Relaxed point defects in Cu2MgSiS4 (Pmn21)

Each is one defect in a periodic cell, named by the atoms that it adds and removes. Nearby atoms may have rearranged, and its site needn't be the most stable one. Unless it was free, the lattice is the bulk crystal's, which may come from another functional.

One interstitial C atom (CCu16Mg8S32Si8, charge -2), loosely relaxed in r2SCAN:
65
Lattice="7.5434 6.4059 -6.17 7.5434 -6.4059 -6.17 -7.5434 6.4059 -6.17" pbc="T T T"
S 7.528 4.475 -16.433
S 5.656 7.565 -16.157
Cu 5.575 5.314 -15.531
Si 3.876 8.512 -15.46
S 3.737 2.038 -13.326
S 11.435 2.037 -13.298
S 3.793 8.421 -13.321
S 5.746 5.242 -13.216
S 1.76 5.391 -13.172
S 7.488 2.289 -12.962
Cu 1.804 1.179 -12.367
Si 7.49 4.324 -12.397
Cu 1.883 7.568 -12.37
Cu 13.354 1.106 -12.321
Cu 5.583 1.181 -12.333
Cu 9.501 1.447 -12.256
Mg 3.732 4.217 -12.3
Cu 5.463 7.344 -12.325
S 7.558 -1.796 -10.326
S 0.034 4.439 -10.315
S 7.53 4.514 -10.257
S 2.01 1.07 -10.07
S 5.504 1.09 -10.07
S 2.033 7.554 -10.083
S 9.68 1.111 -10.033
S 5.386 7.369 -10.004
S -1.946 7.522 -10.034
S 3.83 -2.281 -9.945
S 3.738 4.09 -9.848
Cu 1.919 -1.135 -9.361
Mg 7.579 2.248 -9.353
Cu 5.684 -1.072 -9.262
Cu 9.495 -1.109 -9.291
Si 3.754 2.022 -9.274
Cu -1.833 5.33 -9.293
Cu 1.884 5.383 -9.281
Si -3.699 8.522 -9.296
Si 3.773 8.496 -9.26
Mg 0.044 8.685 -9.246
Cu 5.635 5.239 -9.145
Mg 0.187 2.39 -8.923
S 3.853 1.766 -7.163
S 7.563 -4.069 -7.084
S 1.747 -1.316 -7.086
S 5.875 -1.014 -6.987
C 0.687 3.076 -6.983
S -5.836 5.381 -6.955
S -1.807 5.462 -7.007
S 1.69 5.837 -7.043
S 7.582 2.344 -6.904
S 5.732 5.316 -6.893
Si 0.075 4.605 -6.357
Si 7.581 -2.096 -6.284
Mg 2.714 3.726 -6.345
Mg 3.852 -2.155 -6.194
S 0.051 1.62 -6.159
Mg -3.769 4.253 -6.222
Si 7.483 4.384 -6.238
Cu 2.143 0.641 -6.1
Cu 5.799 1.14 -6.14
S 3.741 4.083 -3.946
S 3.819 -2.259 -3.752
S 2.215 0.985 -3.842
Mg 0.016 2.205 -3.658
Cu 1.917 -1.157 -3.047

One interstitial C atom (CCu16Mg8S32Si8, charge -1, atomic moments summing to 0.7 μB), loosely relaxed in r2SCAN:
65
Lattice="7.5434 6.4059 -6.17 7.5434 -6.4059 -6.17 -7.5434 6.4059 -6.17" pbc="T T T"
S 7.483 4.317 -16.361
S 5.46 7.437 -16.177
Cu 5.567 5.227 -15.412
S 3.729 1.99 -13.4
S 11.303 1.902 -13.336
S 3.714 8.329 -13.345
S 1.711 5.351 -13.187
S 5.708 5.278 -13.101
S 7.494 2.255 -13.025
Cu 1.866 1.081 -12.394
Cu 5.588 1.114 -12.364
Cu 9.383 1.071 -12.369
Si 7.472 4.295 -12.385
Cu 1.8 7.521 -12.358
Cu 5.642 7.495 -12.423
Si 0.067 10.741 -12.327
Cu 13.226 1.257 -12.244
Mg 3.65 4.116 -12.155
S 7.502 -1.89 -10.273
S -0.084 4.472 -10.281
S 7.566 4.364 -10.247
S 1.88 0.834 -10.112
S 5.358 1.026 -10.098
S 9.542 1.04 -10.078
C 3.364 3.655 -10.098
S -2.092 7.436 -10.107
S 2.073 7.383 -10.087
S 5.584 7.659 -10.14
S 3.706 -2.329 -9.902
Si 3.524 1.998 -9.406
Mg 0.002 2.209 -9.362
Cu 1.943 5.007 -9.414
Cu 9.467 -1.157 -9.305
Cu 5.578 -1.12 -9.288
Mg 7.415 2.121 -9.328
Si 11.262 2.052 -9.307
Cu -1.982 5.282 -9.273
Si 3.777 8.437 -9.307
Mg 0.002 8.478 -9.311
Cu 1.809 -1.267 -9.207
Cu 6.162 5.709 -9.142
S 4.176 4.72 -8.974
S 3.656 1.833 -7.235
S 1.645 -1.084 -6.958
S 5.778 -1.056 -7.007
S -5.736 5.29 -6.959
S -1.8 5.343 -6.996
S 1.624 5.334 -7.025
S 7.547 -4.075 -6.861
S -0.054 2.307 -6.897
S 7.487 2.311 -6.868
S 6.025 5.523 -6.828
Mg 3.841 4.18 -6.548
Mg 3.724 -2.234 -6.274
Si 7.521 -2.036 -6.254
Cu 1.781 1.102 -6.174
Cu 5.595 1.133 -6.228
Mg -3.748 4.129 -6.177
Si -0.061 4.347 -6.237
S 3.743 4.086 -3.954
S 2.01 1.036 -3.904
S 3.735 -2.327 -3.81
Si 3.743 2.089 -3.195
Cu 1.885 -1.128 -3.081
Mg 0.064 2.31 -3.135

One interstitial C atom (CCu16Mg8S32Si8, charge +1, atomic moments summing to 0.7 μB), relaxed in r2SCAN:
65
Lattice="7.5434 6.4059 -6.17 7.5434 -6.4059 -6.17 -7.5434 6.4059 -6.17" pbc="T T T"
S 7.565 4.486 -16.399
S 5.549 7.523 -16.202
Cu 5.653 5.336 -15.441
S 3.789 1.848 -13.384
S 11.362 2.045 -13.289
S 3.752 8.446 -13.301
S 5.71 5.145 -13.156
S 1.762 5.39 -13.148
S 7.587 2.296 -13.012
Cu 5.716 1.091 -12.372
Mg 3.659 4.037 -12.373
Si 7.521 4.31 -12.357
Cu 1.868 1.15 -12.348
Cu 9.477 1.244 -12.27
Cu 13.245 1.164 -12.321
Cu 1.889 7.552 -12.312
Cu 5.259 7.21 -12.17
S 7.594 -1.928 -10.271
S 0.028 4.554 -10.267
S 7.539 4.491 -10.234
S 2.079 1.05 -10.071
S 5.535 1.081 -10.073
S -2.038 7.464 -10.08
S 9.626 1.077 -10.016
S 2.065 7.503 -10.032
S 5.498 7.466 -9.963
S 3.804 -2.258 -9.928
S 11.336 -2.288 -9.943
S 3.771 4.109 -9.925
Cu 5.693 -1.095 -9.295
Cu 9.474 -1.114 -9.257
Si 3.795 2.068 -9.316
Si 11.35 2.103 -9.288
Mg 7.577 2.242 -9.294
Mg 0.122 2.339 -9.329
Cu -1.886 5.303 -9.257
Si 3.772 8.53 -9.252
Mg -0.006 8.64 -9.314
Cu 1.926 -1.11 -9.239
Cu 1.931 5.331 -9.223
Cu 5.634 5.266 -9.218
S 3.772 1.966 -7.159
S 1.725 -1.062 -6.964
S 5.849 -1.003 -7.011
S -0.404 1.401 -7.011
C 0.42 2.819 -7.045
S -1.622 5.337 -6.996
S -5.805 5.385 -6.987
S 5.853 5.395 -6.952
S 1.864 5.533 -6.952
S 7.568 -4.053 -6.843
S 7.553 2.331 -6.837
Cu 1.726 1.246 -6.441
Mg 3.827 -2.132 -6.179
Si 7.567 -2.003 -6.228
Cu 5.68 1.145 -6.176
Mg 3.823 4.239 -6.225
Mg -3.725 4.3 -6.212
Si 7.572 4.37 -6.196
Si 0.184 4.455 -6.241
S 2.039 1.095 -3.997
S 3.778 -2.256 -3.731
Si 3.773 2.067 -3.177
Cu 1.894 -1.049 -3.111
Mg 0.04 2.249 -3.124

One interstitial C atom (CCu40Mg20S80Si20), loosely relaxed in r2SCAN:
161
Lattice="15.0869 0 0 7.5434 -6.4059 -12.3401 7.5434 12.8117 -6.17" pbc="T T T"
S 15.148 4.425 -16.363
S 22.639 4.454 -16.415
S 26.428 4.117 -16.239
S 17.141 7.442 -16.224
S 20.591 7.456 -16.225
S 24.69 7.453 -16.239
S 28.135 7.461 -16.199
S 18.881 4.104 -16.087
Si 18.864 2.061 -15.46
Si 26.413 2.102 -15.522
Mg 15.084 2.167 -15.48
Mg 22.641 2.207 -15.489
Cu 13.192 5.255 -15.454
Cu 24.574 5.265 -15.457
Cu 17.031 5.281 -15.393
Cu 20.748 5.289 -15.421
S 11.327 1.995 -13.374
S 18.863 1.941 -13.322
S 18.844 8.346 -13.336
S 26.391 8.368 -13.322
S 13.374 -1.037 -13.157
S 13.373 5.361 -13.171
S 24.356 5.37 -13.173
S 16.817 -1.051 -13.128
S 20.92 -1.04 -13.139
S 24.38 -1.007 -13.145
S 16.817 5.336 -13.131
S 20.91 5.371 -13.148
S 15.098 -4.104 -13.025
S 22.691 -4.064 -13.004
S 15.084 2.274 -13.027
S 22.631 2.305 -13.027
S 15.081 8.705 -13.033
S 22.619 8.71 -13.011
Cu 16.972 -5.284 -12.351
Mg 11.331 -2.186 -12.396
Mg 18.874 -2.208 -12.387
Si 15.086 -2.063 -12.378
Si 22.663 -2.025 -12.374
Cu 9.437 1.167 -12.355
Mg 11.318 4.223 -12.417
Mg 18.873 4.193 -12.399
Si 15.082 4.319 -12.4
Si 22.635 4.351 -12.402
Cu 13.214 7.53 -12.355
Cu 16.944 7.508 -12.36
Cu 9.462 -5.268 -12.333
Cu 13.228 -5.27 -12.335
Cu 20.808 -5.154 -12.275
Cu 13.196 1.128 -12.347
Cu 16.957 1.12 -12.334
Cu 20.77 1.129 -12.326
Cu 20.744 7.539 -12.335
Cu 24.488 7.534 -12.342
S 15.041 4.398 -10.262
S 22.625 4.466 -10.261
S 15.072 -1.953 -10.235
S 7.563 -1.934 -10.236
S 13.028 1.029 -10.065
S 17.144 1.024 -10.057
S 9.593 1.054 -10.071
S 17.008 7.297 -10.088
S 13.006 7.434 -10.079
S 20.496 7.436 -10.075
S 9.557 7.457 -10.059
C 18.628 10.079 -10.091
S 20.593 1.034 -10.049
S 11.302 4.114 -9.957
S 11.319 -2.3 -9.938
S 18.864 -2.292 -9.925
S 18.853 4.081 -9.939
S 11.334 10.512 -9.944
Si 18.684 8.383 -9.36
Si 11.317 -4.341 -9.297
Si 18.859 -4.336 -9.291
Mg 7.563 -4.191 -9.323
Mg 15.095 -4.204 -9.307
Si 18.864 2.045 -9.296
Si 11.315 2.073 -9.316
Mg 7.55 2.218 -9.327
Mg 15.087 2.169 -9.324
Cu 9.438 5.281 -9.257
Cu 13.171 5.27 -9.262
Cu 20.717 5.276 -9.268
Si 11.293 8.463 -9.31
Mg 15.05 8.555 -9.309
Mg 22.556 8.557 -9.294
Cu 9.467 -1.111 -9.245
Cu 13.174 -1.131 -9.206
Cu 16.981 -1.14 -9.244
Cu 20.741 -1.135 -9.241
Cu 16.951 5.162 -9.25
S 19.192 11.215 -8.975
S 18.869 1.946 -7.154
S 11.319 1.969 -7.176
S 11.303 8.33 -7.173
S 18.808 8.288 -7.209
S 9.304 -1.055 -6.963
S 5.83 -1.045 -6.96
S 16.784 -1.035 -6.968
S 9.268 5.363 -6.977
S 13.362 5.36 -6.988
S 16.811 5.351 -6.987
S 20.921 5.37 -6.989
S 13.348 11.774 -6.965
S 16.753 11.774 -6.987
S 13.305 -1.068 -6.912
S 7.554 2.294 -6.863
S 15.11 2.3 -6.866
S 15.067 8.706 -6.854
S 9.393 11.765 -6.938
S 7.54 8.736 -6.841
S 21.124 11.911 -6.841
Mg 18.941 10.613 -6.458
Mg 18.846 -2.193 -6.237
Si 7.57 -2.066 -6.249
Si 15.063 -2.058 -6.209
Cu 5.687 1.13 -6.169
Cu 9.427 1.129 -6.177
Cu 13.232 1.137 -6.232
Cu 16.965 1.128 -6.156
Mg 11.319 4.21 -6.227
Mg 18.869 4.208 -6.249
Si 7.547 4.338 -6.225
Si 15.09 4.346 -6.233
Cu 9.395 7.533 -6.17
Cu 13.208 7.524 -6.165
Cu 16.927 7.519 -6.17
Cu 20.741 7.55 -6.199
Mg 11.379 10.55 -6.196
Si 7.675 10.766 -6.154
Si 15.07 10.753 -6.212
Mg 11.278 -2.289 -6.03
S 7.56 -1.985 -4.081
S 15.115 -1.997 -4.054
S 7.539 4.446 -4.084
S 15.1 4.543 -4.099
S 13.164 1.303 -3.953
S 5.529 1.041 -3.889
S 17.157 1.042 -3.879
S 9.644 1.052 -3.901
S 5.491 7.445 -3.916
S 9.597 7.45 -3.891
S 13.043 7.453 -3.886
S 17.144 7.462 -3.899
S 3.778 4.105 -3.785
S 11.285 4.152 -3.759
Cu 9.523 -1.315 -3.242
Cu 5.664 -1.135 -3.079
Cu 17.005 -1.129 -3.057
Si 3.802 2.064 -3.138
Si 11.356 2.114 -3.133
Mg 7.581 2.205 -3.146
Mg 15.209 2.348 -3.112
Cu 5.642 5.281 -3.095
Cu 9.414 5.293 -3.066
Cu 13.178 5.285 -3.077
Cu 17.017 5.3 -3.083
Cu 13.692 -0.663 -2.946
S 11.347 1.947 -0.994
S 3.803 1.981 -1.001

One interstitial Al atom (AlCu16Mg8S32Si8, charge +3), loosely relaxed in r2SCAN:
65
Lattice="7.5434 6.4059 -6.17 7.5434 -6.4059 -6.17 -7.5434 6.4059 -6.17" pbc="T T T"
S 7.523 4.461 -16.46
S 5.439 7.453 -16.281
Cu 5.714 5.345 -15.431
S 11.283 1.969 -13.352
S 3.741 8.365 -13.352
S 3.722 1.783 -13.312
S 5.871 5.457 -13.162
Mg 3.851 4.155 -13.111
S 7.496 2.342 -13.025
S 1.68 5.404 -12.892
Cu 1.766 1.087 -12.357
Cu 13.175 1.141 -12.378
Cu 9.379 1.209 -12.374
Si 7.546 4.385 -12.385
Cu 1.786 7.73 -12.417
Cu 5.685 1.12 -12.335
Cu 5.627 7.588 -12.344
Al 1.953 5.364 -10.549
S 3.867 4.082 -10.307
S -0.078 4.412 -10.261
S 7.504 4.495 -10.252
S 7.493 -1.956 -10.212
S 1.967 1.027 -10.097
S 5.459 1.037 -10.079
S 9.539 1.098 -10.085
S -2.105 7.433 -10.114
S 5.425 7.437 -10.092
S 1.962 7.561 -10.101
S 3.729 -2.291 -9.98
S 11.308 -2.336 -9.655
Cu 9.461 -1.073 -9.567
Si 3.707 1.978 -9.39
Mg 7.495 2.252 -9.356
Cu 1.865 -1.144 -9.272
Cu 5.577 -1.124 -9.274
Si 11.283 2.083 -9.317
Cu 5.578 5.291 -9.266
Si 3.794 8.521 -9.294
Mg -0.165 8.675 -9.286
Mg -0.082 2.095 -9.245
Cu -1.941 5.303 -9.219
Cu 2.793 4.167 -8.366
S 3.669 2.131 -7.236
S 1.725 -1.028 -7.003
S 5.74 -0.994 -7.004
S -5.857 5.352 -7.015
S -1.696 5.374 -6.971
S 5.766 5.382 -6.998
S 7.496 -4.107 -6.911
S 7.426 2.332 -6.907
S 1.761 5.371 -6.862
S -0.015 2.303 -6.82
Si 7.379 -2.108 -6.279
Mg -3.784 4.226 -6.281
Si 7.508 4.364 -6.258
Mg 3.717 -2.199 -6.226
Cu 1.877 1.128 -6.212
Cu 5.553 1.204 -6.209
Si -0.019 4.328 -6.182
Mg 3.874 4.317 -5.893
S 1.996 1.015 -3.939
S 3.77 -2.286 -3.773
Mg -0.048 2.161 -3.21
Cu 1.879 -1.145 -3.111
Si 3.704 1.922 -3.092

One interstitial Al atom (AlCu16Mg8S32Si8, charge +1), loosely relaxed in r2SCAN:
65
Lattice="7.5434 6.4059 -6.17 7.5434 -6.4059 -6.17 -7.5434 6.4059 -6.17" pbc="T T T"
S 7.544 4.482 -16.429
S 5.501 7.467 -16.211
Cu 5.638 5.283 -15.444
S 3.774 1.831 -13.353
S 11.32 1.996 -13.267
S 3.775 8.45 -13.323
S 1.668 5.343 -13.177
S 5.895 5.348 -13.183
S 7.562 2.301 -12.997
Mg 3.794 4.053 -12.512
Si 7.597 4.349 -12.386
Cu 1.787 7.591 -12.428
Cu 5.753 7.585 -12.401
Cu 1.848 1.137 -12.31
Cu 5.701 1.14 -12.312
Cu 9.42 1.116 -12.32
Cu 13.219 1.119 -12.317
Al 3.758 6.403 -11.347
S 7.559 -1.922 -10.261
S 0.027 4.496 -10.247
S 7.53 4.494 -10.247
S -2.038 7.433 -10.066
S 2.041 1.036 -10.045
S 5.508 1.036 -10.046
S 9.595 1.061 -10.042
S 3.778 4.03 -9.985
S 2.043 7.562 -9.994
S 5.51 7.559 -9.992
S 11.322 -2.327 -9.911
S 3.779 -2.216 -9.923
Cu 9.466 -1.12 -9.27
Si 11.319 2.089 -9.319
Mg 0.014 2.238 -9.341
Mg 7.536 2.236 -9.345
Cu 1.97 5.295 -9.268
Cu 5.589 5.292 -9.266
Mg -0.11 8.694 -9.267
Cu 1.882 -1.11 -9.237
Cu 5.679 -1.11 -9.239
Si 3.774 2.002 -9.238
Cu -1.872 5.273 -9.243
Si 3.78 8.624 -9.192
S 3.773 1.923 -7.109
S 1.767 -1.04 -6.968
S 5.794 -1.039 -6.97
S -5.841 5.38 -6.978
S -1.694 5.381 -6.976
S 1.762 5.37 -6.981
S 5.795 5.373 -6.982
S 0.048 2.329 -6.874
S 7.493 2.332 -6.879
S 7.533 -4.106 -6.826
Mg 3.781 -2.159 -6.174
Si 7.505 -2.058 -6.215
Cu 1.868 1.116 -6.16
Cu 5.676 1.116 -6.157
Mg 3.78 4.179 -6.208
Mg -3.767 4.304 -6.224
Si 0.024 4.367 -6.225
Si 7.529 4.368 -6.223
S 2.042 1.031 -3.897
S 3.778 -2.273 -3.737
Cu 1.887 -1.128 -3.077
Si 3.775 2.022 -3.143
Mg 0.113 2.29 -3.095

One interstitial Al atom (AlCu16Mg8S32Si8, charge -1), loosely relaxed in r2SCAN:
65
Lattice="7.5434 6.4059 -6.17 7.5434 -6.4059 -6.17 -7.5434 6.4059 -6.17" pbc="T T T"
Al 7.547 5.814 -16.807
S 5.376 7.48 -16.228
Cu 5.52 5.378 -15.279
S 7.549 4.171 -15.206
S 3.741 1.951 -13.351
S 11.346 1.953 -13.352
S 3.718 8.426 -13.311
S 1.721 5.366 -13.156
S 5.693 5.48 -13.008
S 7.543 2.167 -12.785
Si 7.547 4.35 -12.729
Cu 1.803 1.003 -12.358
Cu 13.278 1.007 -12.36
Mg 3.743 4.182 -12.401
Cu 1.824 7.552 -12.369
Cu 5.664 7.69 -12.367
Cu 5.579 1.091 -12.308
Cu 9.507 1.092 -12.311
S 7.545 4.542 -10.469
S 7.547 -1.93 -10.289
S 0.003 4.409 -10.256
S 2.172 1.071 -10.057
S -2.067 7.432 -10.095
S 2.072 7.432 -10.098
S 5.507 7.554 -10.104
S 3.754 -2.274 -9.969
S 11.34 -2.274 -9.969
S 9.514 1.049 -10.025
S 5.577 1.05 -10.023
S 3.78 4.126 -9.97
Mg 0.002 2.08 -9.459
Cu 5.673 5.333 -9.485
Mg 7.546 2.379 -9.446
Cu 5.639 -1.136 -9.265
Cu 9.456 -1.136 -9.264
Si 3.898 2.113 -9.275
Si 11.193 2.113 -9.276
Cu -1.897 5.265 -9.276
Cu 1.902 5.267 -9.275
Si 3.767 8.495 -9.321
Cu 2.03 -1.029 -9.108
Mg 0.003 8.181 -9.021
S -5.787 5.357 -7.232
S 5.791 5.359 -7.232
S 3.83 2.021 -7.14
S 5.827 -1.039 -6.987
S 0.002 2.336 -6.957
S 7.544 2.309 -6.975
S -1.73 5.368 -7
S 1.733 5.367 -7
S 7.544 -4.084 -6.881
S 1.856 -0.926 -6.836
Si 7.544 4.375 -6.356
Mg -3.827 4.273 -6.268
Si 0.002 4.349 -6.255
Mg 3.832 4.274 -6.268
Mg 3.806 -2.222 -6.229
Si 7.545 -2.057 -6.232
Cu 5.723 1.145 -6.195
Cu 1.884 1.286 -6.199
S 2.04 1.15 -3.934
S 3.765 -2.28 -3.798
Cu 1.873 -1.069 -3.315
Mg 0.002 2.251 -3.153
Si 3.781 2.089 -3.149

One interstitial Al atom (AlCu16Mg8S32Si8, atomic moments summing to 0.5 μB), loosely relaxed in r2SCAN:
65
Lattice="7.5434 6.4059 -6.17 7.5434 -6.4059 -6.17 -7.5434 6.4059 -6.17" pbc="T T T"
Al 7.547 5.718 -16.834
S 5.516 7.448 -16.239
Cu 5.544 5.357 -15.273
S 7.547 4.178 -15.209
S 3.742 1.96 -13.352
S 11.347 1.962 -13.352
S 3.753 8.399 -13.328
S 1.722 5.383 -13.167
S 5.707 5.467 -12.988
S 7.544 2.178 -12.782
Si 7.545 4.348 -12.639
Cu 1.809 1.011 -12.376
Cu 13.277 1.011 -12.378
Mg 3.732 4.191 -12.411
Cu 1.836 7.565 -12.384
Cu 5.576 1.1 -12.32
Cu 9.513 1.1 -12.322
Cu 5.675 7.673 -12.343
S 7.545 4.508 -10.41
S 7.546 -1.907 -10.267
S 0.002 4.5 -10.273
S 2.032 1.041 -10.067
S -2.072 7.449 -10.106
S 2.076 7.449 -10.108
S 5.509 7.542 -10.088
S 3.747 -2.271 -9.973
S 11.345 -2.272 -9.972
S 5.493 1.036 -10.044
S 9.598 1.034 -10.045
S 3.73 4.091 -9.978
Mg 7.546 2.294 -9.471
Cu 5.629 5.309 -9.502
Mg 0.002 2.267 -9.351
Cu 5.626 -1.135 -9.267
Cu 9.466 -1.135 -9.266
Si 3.816 2.084 -9.285
Si 11.276 2.082 -9.286
Cu -1.901 5.294 -9.266
Cu 1.906 5.296 -9.265
Si 3.772 8.497 -9.321
Cu 2.005 -1.049 -9.101
Mg 0.003 8.176 -9.028
S 3.795 1.995 -7.157
S -5.764 5.367 -7.247
S 5.768 5.368 -7.247
S 5.825 -1.023 -6.998
S 7.545 2.33 -6.973
S -1.729 5.376 -6.996
S 1.733 5.375 -6.996
S 7.545 -4.075 -6.866
S 0.002 2.351 -6.899
S 1.841 -0.94 -6.816
Si 7.545 4.407 -6.444
Mg -3.808 4.251 -6.273
Mg 3.813 4.252 -6.272
Mg 3.816 -2.214 -6.239
Si 7.545 -2.032 -6.244
Cu 5.711 1.158 -6.211
Cu 1.873 1.269 -6.176
Si 0.002 4.376 -6.228
S 2.037 1.137 -3.919
S 3.816 -2.315 -3.806
Cu 1.916 -1.095 -3.33
Si 3.775 2.09 -3.151
Mg 0.002 2.262 -3.148

One interstitial Al atom (AlCu16Mg8S32Si8, charge +2, atomic moments summing to 0.6 μB), loosely relaxed in r2SCAN:
65
Lattice="7.5434 6.4059 -6.17 7.5434 -6.4059 -6.17 -7.5434 6.4059 -6.17" pbc="T T T"
S 7.538 4.48 -16.417
S 5.501 7.454 -16.204
Cu 5.632 5.279 -15.419
S 3.775 1.737 -13.383
S 11.32 2.018 -13.254
S 3.774 8.452 -13.305
S 1.758 5.347 -13.125
S 5.807 5.348 -13.131
S 7.557 2.32 -13.016
Mg 3.789 3.935 -12.56
Si 7.57 4.356 -12.363
Cu 1.818 7.591 -12.416
Cu 5.721 7.584 -12.4
Cu 1.831 1.134 -12.323
Cu 5.72 1.136 -12.324
Cu 9.412 1.127 -12.318
Cu 13.229 1.131 -12.316
Al 3.76 6.421 -11.322
S 7.563 -1.924 -10.245
S 0.034 4.494 -10.232
S 7.524 4.494 -10.233
S 2.041 1.064 -10.062
S 5.508 1.065 -10.062
S -2.041 7.41 -10.097
S 9.595 1.046 -10.035
S 3.779 4.094 -10.042
S 2.081 7.537 -10.01
S 5.467 7.532 -10.01
S 11.322 -2.346 -9.888
S 3.778 -2.2 -9.914
Si 3.774 2.028 -9.277
Si 11.319 2.074 -9.322
Mg 0.005 2.234 -9.325
Mg 7.547 2.234 -9.33
Cu 1.967 5.293 -9.256
Cu 5.593 5.289 -9.253
Mg -0.133 8.678 -9.289
Cu 1.874 -1.088 -9.246
Cu 5.684 -1.086 -9.248
Cu 9.471 -1.127 -9.245
Cu -1.874 5.266 -9.241
Si 3.777 8.649 -9.173
S 3.775 1.963 -7.152
S 1.723 -1.029 -6.979
S 5.836 -1.028 -6.98
S -5.85 5.377 -6.975
S -1.681 5.379 -6.974
S 1.762 5.373 -6.973
S 5.792 5.377 -6.972
S 0.037 2.321 -6.859
S 7.505 2.325 -6.864
S 7.541 -4.084 -6.846
Mg 3.78 -2.116 -6.173
Si 7.532 -2.049 -6.192
Cu 1.883 1.125 -6.189
Cu 5.664 1.123 -6.186
Mg 3.778 4.195 -6.18
Mg -3.765 4.33 -6.219
Si 0.028 4.365 -6.213
Si 7.526 4.368 -6.215
S 2.045 1.007 -3.928
S 3.778 -2.286 -3.724
Si 3.774 1.989 -3.164
Cu 1.889 -1.136 -3.072
Mg 0.133 2.271 -3.12

One interstitial O atom (Cu16Mg8OS32Si8, charge -2), loosely relaxed in r2SCAN:
65
Lattice="7.5434 6.4059 -6.17 7.5434 -6.4059 -6.17 -7.5434 6.4059 -6.17" pbc="T T T"
S 7.54 4.442 -16.369
S 5.653 7.564 -16.191
Si 3.87 8.503 -15.495
Cu 5.658 5.367 -15.367
S 3.755 1.927 -13.359
S 3.826 8.395 -13.354
S 11.278 1.95 -13.347
S 1.719 5.496 -13.286
S 5.688 5.255 -13.067
S 7.517 2.292 -13.026
Cu 9.384 1.147 -12.353
Cu 1.741 1.156 -12.425
Si 7.473 4.333 -12.374
Cu 5.761 7.492 -12.442
Cu 1.913 7.589 -12.367
Cu 5.647 1.14 -12.308
Cu 13.139 1.104 -12.283
Si 0.343 4.172 -12.215
Mg 3.3 4.019 -12.141
O 1.572 3.288 -11.457
S 7.543 -1.978 -10.307
S 7.544 4.425 -10.226
S -0.21 4.808 -10.162
S 9.676 1.082 -10.092
S 2.077 7.443 -10.079
S 5.492 7.401 -10.13
S 11.332 -2.249 -9.971
S 2.238 0.845 -10.026
S 5.608 1.035 -10.015
S -2.079 7.518 -10.05
S 3.828 -2.335 -9.924
Mg 0.509 2.549 -9.792
S 3.832 4.072 -9.721
Cu 9.438 -1.099 -9.359
Mg 7.643 2.193 -9.264
Si 3.804 8.437 -9.311
Mg 0.012 8.577 -9.318
Cu 1.931 -1.252 -9.175
Cu 5.704 -1.15 -9.162
Si 3.853 1.983 -9.233
Cu 1.84 5.267 -9.217
Cu 5.705 5.292 -9.198
Cu -2.121 5.375 -9.167
S 3.809 1.866 -7.098
S 0.03 2.333 -7.063
S 7.341 -4.153 -7.046
S -5.834 5.347 -6.952
S 1.687 -1.078 -6.927
S 5.946 -1.138 -6.92
S 5.811 5.347 -6.915
S -1.762 5.373 -6.928
S 1.722 5.372 -6.946
S 7.531 2.304 -6.813
Mg 3.862 -2.171 -6.283
Mg 3.759 4.144 -6.265
Si -0.012 4.308 -6.272
Cu 5.706 0.987 -6.156
Cu 1.806 1.141 -6.2
Mg -3.791 4.204 -6.209
Si 7.54 4.337 -6.172
S 2.052 1.076 -3.923
S 3.714 -2.28 -3.804
Mg -0.029 2.189 -3.241
Cu 1.872 -1.084 -3.065
Si 3.762 2.131 -3.131

One interstitial O atom (Cu16Mg8OS32Si8), loosely relaxed in r2SCAN:
65
Lattice="7.5434 6.4059 -6.17 7.5434 -6.4059 -6.17 -7.5434 6.4059 -6.17" pbc="T T T"
S 7.552 4.474 -16.399
S 5.54 7.505 -16.194
Cu 5.639 5.314 -15.439
S 3.744 1.981 -13.317
S 11.374 1.986 -13.318
S 3.738 8.398 -13.308
S 5.823 5.263 -13.155
S 1.741 5.383 -13.169
S 7.518 2.265 -12.992
Mg 3.748 4.203 -12.359
Si 7.566 4.292 -12.364
Cu 1.841 1.144 -12.322
Cu 5.621 1.181 -12.295
Cu 13.266 1.151 -12.307
Cu 9.458 1.292 -12.292
Cu 5.459 7.364 -12.286
Cu 1.832 7.55 -12.349
S 7.583 -1.983 -10.393
S 0.027 4.456 -10.269
S 7.557 4.475 -10.233
S -2.031 7.491 -10.063
S 2.041 7.516 -10.068
S 2.017 1.067 -10.037
S 5.492 1.064 -10.027
S 9.605 1.078 -10.039
S 5.463 7.42 -10.013
S 3.825 -2.284 -9.946
S 11.317 -2.287 -9.949
S 3.77 4.104 -9.904
Cu 1.937 -1.127 -9.282
Cu 5.72 -1.128 -9.298
Cu 9.432 -1.116 -9.292
Si 3.745 2.058 -9.275
Si 11.341 2.077 -9.28
Mg 7.548 2.23 -9.301
Cu -1.869 5.322 -9.299
Cu 1.921 5.351 -9.295
Si 3.775 8.496 -9.281
Mg 0.002 8.642 -9.287
Cu 5.645 5.255 -9.214
Mg 0.036 2.277 -9.11
O 0.274 3.22 -7.281
S 3.709 1.971 -7.129
S 1.8 -1.246 -7.001
S 5.856 -1.016 -7.006
S -1.735 5.465 -7.011
S 1.813 5.595 -7.004
S 7.554 -4.076 -6.919
S -5.815 5.369 -6.948
S 5.828 5.38 -6.945
S 7.514 2.322 -6.848
S -0.056 1.548 -6.742
Si 0.077 4.591 -6.354
Mg 3.879 -2.218 -6.174
Si 7.567 -2.051 -6.238
Cu 5.632 1.146 -6.177
Mg -3.742 4.241 -6.225
Mg 3.754 4.243 -6.241
Si 7.545 4.354 -6.192
Cu 1.97 0.854 -6.135
S 2.093 1.022 -3.862
S 3.795 -2.284 -3.729
Mg 0.01 2.184 -3.239
Si 3.787 2.084 -3.115
Cu 1.918 -1.135 -3.047
